Relaxed structures from a DFT study of WCl5 adsorbed on hydroxylated monoclinic HfO2(-111), with 2.3 terminal OH and 2.3 bridging OH per nm²

They can include metastable forms and reference structures, such as a clean host or a free molecule. Learned potentials proposed many of the starting structures, and made any amorphous part.

A slab (Cl5H12Hf36O78W, net moment 1 μB), relaxed in r2SCAN+rVV10 with the first 45 atoms held:
132
Lattice="11.8704 0 0 -4.9449 11.0328 0 0 0 32" pbc="T T F"
H 5.751 0.775 5.004
H 0.148 4.439 5
H 6.411 8.122 5.001
O 6.536 0.742 5.556
O 0.933 4.409 5.553
O 7.196 8.091 5.554
H 7.313 2.317 5.789
H 1.708 5.995 5.787
H -3.897 9.674 5.787
O 7.827 3.063 6.194
O 2.221 6.74 6.193
O -3.384 10.418 6.194
O 10.59 0.437 6.717
O 4.985 4.115 6.717
O -0.62 7.793 6.717
O 4.18 0.523 6.891
O -1.425 4.201 6.891
O 4.84 7.878 6.891
O 1.743 1.992 7.309
Hf 9.5 2.307 7.263
O 8.008 5.67 7.308
Hf 3.895 5.984 7.263
O 2.403 9.348 7.307
Hf -1.71 9.662 7.263
Hf 6.26 0.164 7.485
O 8.253 0.694 7.528
Hf 3.756 2.563 7.468
Hf 0.655 3.841 7.484
O 2.648 4.372 7.528
Hf -1.849 6.241 7.467
Hf 6.92 7.519 7.484
O -2.957 8.05 7.527
Hf 4.416 9.918 7.467
Hf 0.508 0.409 7.787
Hf 6.774 4.087 7.787
Hf 1.168 7.764 7.787
O 5.817 2.115 8.188
O 0.213 5.793 8.187
O 6.478 9.47 8.187
O -0.555 2.245 8.378
O 5.71 5.923 8.378
O 0.104 9.6 8.378
O 8.502 3.201 8.729
O 2.897 6.879 8.728
O -2.708 10.556 8.728
O 3.7 2.784 9.433
O -1.902 6.447 9.434
O 4.365 10.119 9.434
O 6.611 0.146 9.787
O 1.017 3.833 9.79
O 7.278 7.515 9.799
O 0.205 0.291 9.944
O 6.47 3.988 9.947
O 0.859 7.652 9.937
Hf 5.484 1.993 10.309
Hf -0.104 5.65 10.293
Hf 6.148 9.332 10.291
Hf -0.261 2.284 10.548
Hf 0.387 9.635 10.54
O 4.218 0.412 10.588
O -1.379 4.089 10.588
Hf 5.994 5.97 10.592
O 4.88 7.769 10.595
O 9.64 1.664 10.685
Hf 8.518 3.481 10.741
O 4.035 5.371 10.722
O -1.602 9.036 10.676
Hf -2.694 10.864 10.742
Hf 2.907 7.18 10.754
Hf 8.357 0.113 10.976
Hf 2.773 3.794 11.004
Hf -2.841 7.466 10.979
O 1.767 1.798 11.34
O 8.048 5.465 11.339
O 2.413 9.155 11.341
O 7.246 1.95 11.483
O 1.641 5.639 11.509
O -3.988 9.306 11.55
O -1.06 6.672 11.846
O 4.529 2.977 11.857
O 5.205 10.29 11.873
O -0.273 2.578 12.57
O 6.071 6.353 12.634
O 0.349 9.887 12.57
O 8.844 3.52 12.898
O 3.208 7.258 12.937
O -2.387 10.883 12.889
O 8.018 0.001 13.047
O 2.406 3.643 13.091
O -3.182 7.346 13.094
Hf 7.772 5.324 13.442
Hf 1.478 1.701 13.496
Hf 2.108 9.06 13.496
O 5.595 1.38 13.727
Hf -3.6 9.317 13.702
Hf 7.588 1.918 13.785
O 6.524 3.756 13.821
O -0.002 5.075 13.76
Hf 1.996 5.613 13.796
Hf -1.102 6.886 13.808
Hf 5.151 10.6 13.823
O 0.236 0.109 13.884
Hf 4.484 3.22 13.873
O 0.898 7.458 13.991
Hf -0.593 10.851 14.047
Hf -1.247 3.475 14.056
Hf 4.94 7.189 14.132
O 6.342 8.743 14.088
O 4.075 5.264 14.198
O 9.675 1.561 14.388
O -1.614 8.917 14.432
O -2.337 5.35 14.531
O 3.905 9.087 14.507
O 3.248 1.626 14.564
O 0.431 2.702 15.097
O 1.056 10.062 15.091
O 6.672 6.02 15.242
H 0.962 3.434 15.509
H 1.587 10.811 15.497
O 7.302 1.23 15.669
O 1.788 4.991 15.701
O -3.585 9.53 15.95
H -2.755 9.123 16.243
H 8.006 1.3 16.317
H 2.559 4.962 16.279
Cl 5.009 3.602 16.516
H 7.592 9.115 16.489
Cl 4.585 7.138 16.716
W 6.503 5.499 16.979
Cl 8.244 4.004 17.105
Cl 7.932 7.177 17.783
Cl 5.672 5.298 19.111

A slab (Cl5H12Hf36O78W, net moment 1 μB), relaxed in r2SCAN+rVV10 with the first 45 atoms held:
132
Lattice="11.8704 0 0 -4.9449 11.0328 0 0 0 32" pbc="T T F"
H 5.751 0.775 5.004
H 0.148 4.439 5
H 6.411 8.122 5.001
O 6.536 0.742 5.556
O 0.933 4.409 5.553
O 7.196 8.091 5.554
H 7.313 2.317 5.789
H 1.708 5.995 5.787
H -3.897 9.674 5.787
O 7.827 3.063 6.194
O 2.221 6.74 6.193
O -3.384 10.418 6.194
O 10.59 0.437 6.717
O 4.985 4.115 6.717
O -0.62 7.793 6.717
O 4.18 0.523 6.891
O -1.425 4.201 6.891
O 4.84 7.878 6.891
O 1.743 1.992 7.309
Hf 9.5 2.307 7.263
O 8.008 5.67 7.308
Hf 3.895 5.984 7.263
O 2.403 9.348 7.307
Hf -1.71 9.662 7.263
Hf 6.26 0.164 7.485
O 8.253 0.694 7.528
Hf 3.756 2.563 7.468
Hf 0.655 3.841 7.484
O 2.648 4.372 7.528
Hf -1.849 6.241 7.467
Hf 6.92 7.519 7.484
O -2.957 8.05 7.527
Hf 4.416 9.918 7.467
Hf 0.508 0.409 7.787
Hf 6.774 4.087 7.787
Hf 1.168 7.764 7.787
O 5.817 2.115 8.188
O 0.213 5.793 8.187
O 6.478 9.47 8.187
O -0.555 2.245 8.378
O 5.71 5.923 8.378
O 0.104 9.6 8.378
O 8.502 3.201 8.729
O 2.897 6.879 8.728
O -2.708 10.556 8.728
O 3.696 2.768 9.429
O -1.911 6.454 9.442
O 4.363 10.115 9.434
O 6.607 0.135 9.78
O 1.005 3.826 9.787
O 7.289 7.515 9.81
O 0.211 0.287 9.947
O 6.475 3.989 9.94
O 0.863 7.657 9.939
Hf 5.49 1.981 10.291
Hf -0.13 5.663 10.319
Hf 6.154 9.329 10.298
Hf -0.267 2.275 10.54
Hf 6.003 5.969 10.546
Hf 0.392 9.627 10.549
O 4.223 0.417 10.627
O -1.383 4.08 10.607
O 4.881 7.773 10.604
O 9.63 1.667 10.662
Hf 8.514 3.486 10.748
O 4.026 5.371 10.679
O -1.592 9.036 10.682
Hf -2.693 10.851 10.749
Hf 2.902 7.175 10.752
Hf 8.359 0.114 10.976
Hf 2.751 3.811 10.971
Hf -2.81 7.452 11.037
O 1.781 1.794 11.348
O 8.039 5.475 11.377
O 2.42 9.149 11.363
O 7.235 1.936 11.47
O 1.631 5.636 11.502
O -3.974 9.301 11.563
O 4.547 3.034 11.826
O -1.068 6.644 11.881
O 5.203 10.342 11.854
O -0.275 2.522 12.566
O 6.003 6.279 12.579
O 0.351 9.875 12.581
O 8.804 3.451 12.877
O 3.2 7.202 12.928
O -2.392 10.876 12.923
O 2.419 3.674 13.064
O 3.082 11.017 13.076
O -3.11 7.369 13.188
Hf 1.478 1.7 13.497
Hf 7.734 5.327 13.496
Hf 2.107 9.028 13.511
O 5.614 1.442 13.643
Hf 7.607 1.927 13.792
Hf 4.494 3.264 13.785
O -0.01 5.032 13.76
Hf 1.985 5.606 13.817
O 6.269 8.767 13.791
Hf -3.665 9.328 13.757
Hf 5.127 10.569 13.817
O 0.233 0.108 13.958
O 6.511 3.768 13.951
Hf -1.104 6.756 13.966
O 0.89 7.439 14.013
Hf -0.546 10.962 14.003
Hf -1.269 3.405 14.051
Hf 5.002 7.148 14.054
O 9.665 1.54 14.419
O 4.056 5.257 14.387
O 3.291 1.713 14.538
O 9.493 5.166 14.505
O -1.545 9.088 14.514
O 3.915 9.014 14.562
O 1.086 10.128 15.045
O 0.44 2.689 15.083
O 6.654 6.307 15.053
H 0.938 3.439 15.509
H -1.416 8.966 15.477
H 1.59 10.83 15.53
O 7.251 1.407 15.709
O 1.699 4.982 15.715
H 7.011 6.245 15.962
O -1.441 7.053 16.055
Cl -3.894 8.943 16.261
H 7.925 1.461 16.391
H 2.396 4.998 16.375
Cl 8.301 5.605 17.606
Cl -0.778 9.469 17.63
W -2.062 7.459 17.676
Cl -0.58 6.345 18.961
Cl -3.352 8.375 19.358

A slab (Cl5H12Hf36O78W, net moment 1 μB), relaxed in r2SCAN+rVV10 with the first 45 atoms held:
132
Lattice="11.8704 0 0 -4.9449 11.0328 0 0 0 32" pbc="T T F"
H 5.751 0.775 5.004
H 0.148 4.439 5
H 6.411 8.122 5.001
O 6.536 0.742 5.556
O 0.933 4.409 5.553
O 7.196 8.091 5.554
H 7.313 2.317 5.789
H 1.708 5.995 5.787
H -3.897 9.674 5.787
O 7.827 3.063 6.194
O 2.221 6.74 6.193
O -3.384 10.418 6.194
O 10.59 0.437 6.717
O 4.985 4.115 6.717
O -0.62 7.793 6.717
O 4.18 0.523 6.891
O -1.425 4.201 6.891
O 4.84 7.878 6.891
O 1.743 1.992 7.309
Hf 9.5 2.307 7.263
O 8.008 5.67 7.308
Hf 3.895 5.984 7.263
O 2.403 9.348 7.307
Hf -1.71 9.662 7.263
Hf 6.26 0.164 7.485
O 8.253 0.694 7.528
Hf 3.756 2.563 7.468
Hf 0.655 3.841 7.484
O 2.648 4.372 7.528
Hf -1.849 6.241 7.467
Hf 6.92 7.519 7.484
O -2.957 8.05 7.527
Hf 4.416 9.918 7.467
Hf 0.508 0.409 7.787
Hf 6.774 4.087 7.787
Hf 1.168 7.764 7.787
O 5.817 2.115 8.188
O 0.213 5.793 8.187
O 6.478 9.47 8.187
O -0.555 2.245 8.378
O 5.71 5.923 8.378
O 0.104 9.6 8.378
O 8.502 3.201 8.729
O 2.897 6.879 8.728
O -2.708 10.556 8.728
O 3.699 2.76 9.431
O -1.91 6.447 9.438
O 4.356 10.117 9.431
O 6.605 0.137 9.783
O 1.006 3.82 9.79
O 7.285 7.51 9.802
O 0.207 0.294 9.947
O 6.478 3.986 9.941
O 0.863 7.656 9.935
Hf 5.493 1.98 10.293
Hf -0.119 5.653 10.302
Hf 6.15 9.332 10.294
Hf 6 5.964 10.539
Hf 0.39 9.625 10.548
O 4.229 0.413 10.646
Hf -0.27 2.278 10.577
O -1.382 4.083 10.605
O 4.881 7.771 10.601
O 9.629 1.67 10.674
O 4.024 5.367 10.668
Hf 2.902 7.172 10.748
O -1.591 9.033 10.666
Hf -2.696 10.845 10.747
Hf 8.523 3.488 10.755
Hf 8.357 0.115 10.974
Hf 2.756 3.808 10.97
Hf -2.824 7.465 11.014
O 1.789 1.785 11.348
O 8.044 5.477 11.372
O 2.413 9.148 11.363
O 7.241 1.943 11.481
O 1.633 5.633 11.496
O -3.981 9.311 11.532
O 4.558 3.032 11.825
O 5.186 10.336 11.844
O -1.05 6.655 11.858
O -0.277 2.543 12.599
O 5.991 6.254 12.571
O 0.331 9.831 12.596
O 8.816 3.474 12.915
O 3.206 7.198 12.916
O -2.378 10.825 12.943
O 2.438 3.672 13.06
O -3.111 7.409 13.142
O 3.064 11.004 13.075
Hf 1.473 1.692 13.48
Hf 7.72 5.332 13.482
Hf 2.117 9.022 13.507
O 5.618 1.415 13.645
Hf 7.62 1.925 13.788
Hf 4.498 3.248 13.784
O -0.005 5.032 13.772
Hf 1.993 5.592 13.82
O 6.257 8.749 13.756
Hf -3.688 9.329 13.77
Hf 5.12 10.57 13.805
O 0.214 0.107 13.889
Hf -1.079 6.788 13.877
O 6.511 3.767 13.964
Hf 4.992 7.147 14.04
O 0.915 7.434 13.981
Hf -0.54 10.938 14.007
Hf -1.275 3.441 14.162
O 9.664 1.518 14.382
O 4.073 5.252 14.386
O 9.484 5.293 14.444
O 3.301 1.69 14.53
O -1.533 8.986 14.607
O 3.913 9.005 14.568
O 0.526 2.656 15.048
O 6.66 6.333 15.084
O 1.069 10.108 15.086
H 1.596 10.83 15.52
H 0.988 3.368 15.551
H -1.593 8.856 15.568
O 7.263 1.386 15.705
O 1.735 5.016 15.733
H 7.152 6.862 15.733
O -0.921 6.702 16.122
Cl -3.915 9.085 16.237
H 7.962 1.463 16.36
H 2.462 5.024 16.36
Cl -1.652 3.687 16.805
W -1.324 6.023 17.656
Cl 8.323 5.907 18.145
Cl 0.34 5.104 18.905
Cl -1.163 7.962 18.873

A slab (Cl5H12Hf36O78W, net moment 1 μB), relaxed in r2SCAN+rVV10 with the first 45 atoms held:
132
Lattice="11.8704 0 0 -4.9449 11.0328 0 0 0 32" pbc="T T F"
H 5.751 0.775 5.004
H 0.148 4.439 5
H 6.411 8.122 5.001
O 6.536 0.742 5.556
O 0.933 4.409 5.553
O 7.196 8.091 5.554
H 7.313 2.317 5.789
H 1.708 5.995 5.787
H -3.897 9.674 5.787
O 7.827 3.063 6.194
O 2.221 6.74 6.193
O -3.384 10.418 6.194
O 10.59 0.437 6.717
O 4.985 4.115 6.717
O -0.62 7.793 6.717
O 4.18 0.523 6.891
O -1.425 4.201 6.891
O 4.84 7.878 6.891
O 1.743 1.992 7.309
Hf 9.5 2.307 7.263
O 8.008 5.67 7.308
Hf 3.895 5.984 7.263
O 2.403 9.348 7.307
Hf -1.71 9.662 7.263
Hf 6.26 0.164 7.485
O 8.253 0.694 7.528
Hf 3.756 2.563 7.468
Hf 0.655 3.841 7.484
O 2.648 4.372 7.528
Hf -1.849 6.241 7.467
Hf 6.92 7.519 7.484
O -2.957 8.05 7.527
Hf 4.416 9.918 7.467
Hf 0.508 0.409 7.787
Hf 6.774 4.087 7.787
Hf 1.168 7.764 7.787
O 5.817 2.115 8.188
O 0.213 5.793 8.187
O 6.478 9.47 8.187
O -0.555 2.245 8.378
O 5.71 5.923 8.378
O 0.104 9.6 8.378
O 8.502 3.201 8.729
O 2.897 6.879 8.728
O -2.708 10.556 8.728
O 3.691 2.758 9.429
O -1.9 6.45 9.437
O 4.357 10.107 9.434
O 6.603 0.131 9.789
O 1.01 3.821 9.784
O 7.279 7.519 9.811
O 0.215 0.29 9.944
O 6.467 3.984 9.935
O 0.86 7.662 9.945
Hf 5.493 1.979 10.287
Hf -0.108 5.65 10.298
Hf 6.142 9.335 10.295
Hf -0.264 2.27 10.537
O 4.223 0.413 10.629
O 9.631 1.663 10.644
O -1.375 4.079 10.612
Hf 5.988 5.966 10.571
O 4.883 7.772 10.623
Hf 0.385 9.635 10.606
Hf 8.515 3.463 10.73
O 4.021 5.373 10.672
O -1.596 9.03 10.69
Hf 2.898 7.18 10.754
Hf -2.679 10.856 10.753
Hf 8.349 0.12 10.98
Hf 2.759 3.813 10.97
Hf -2.829 7.457 10.991
O 8.054 5.458 11.313
O 1.789 1.787 11.359
O 2.417 9.151 11.37
O 7.227 1.94 11.47
O 1.631 5.647 11.486
O -3.972 9.312 11.552
O 4.571 3.038 11.819
O 5.211 10.361 11.843
O -1.059 6.641 11.869
O -0.275 2.5 12.562
O 6.004 6.226 12.616
O 0.322 9.865 12.643
O 8.802 3.443 12.866
O 3.217 7.184 12.95
O 2.435 3.713 13.04
O -2.379 10.861 12.977
O 8.026 0.01 13.064
O -3.159 7.314 13.107
Hf 7.787 5.296 13.39
Hf 1.481 1.684 13.502
Hf 2.068 9.036 13.507
O 0.022 5.01 13.746
O 6.255 8.728 13.75
Hf -3.669 9.303 13.702
O 5.601 1.437 13.761
Hf 7.593 1.914 13.841
Hf 4.513 3.28 13.772
Hf 2.005 5.594 13.839
Hf 5.122 10.573 13.803
Hf -1.092 6.743 13.856
O 0.24 0.072 13.988
Hf -1.254 3.395 14.039
O 6.543 3.79 14.014
O 0.89 7.406 14.024
Hf 4.964 7.185 14.121
Hf -0.603 10.97 14.215
O 9.679 1.542 14.417
O 4.105 5.264 14.447
O -1.567 8.841 14.449
O 3.269 1.811 14.46
O 9.533 5.185 14.465
O 3.897 9.056 14.502
O 0.437 2.681 15.085
O 6.865 6.247 15.123
O 1.16 10.082 15.062
H -1.555 8.861 15.43
H 0.948 3.418 15.515
H 6.525 5.463 15.593
H 1.636 10.735 15.618
O 1.725 4.963 15.732
O 7.931 8.642 15.718
O 7.333 1.415 15.766
H 8.062 1.454 16.39
H 2.454 4.968 16.357
Cl -1.451 10.819 16.53
Cl -1.834 6.918 16.81
Cl 5.231 7.729 16.848
W 7.647 7.373 16.898
Cl 7.346 5.197 17.747
Cl 7.888 8.399 18.888
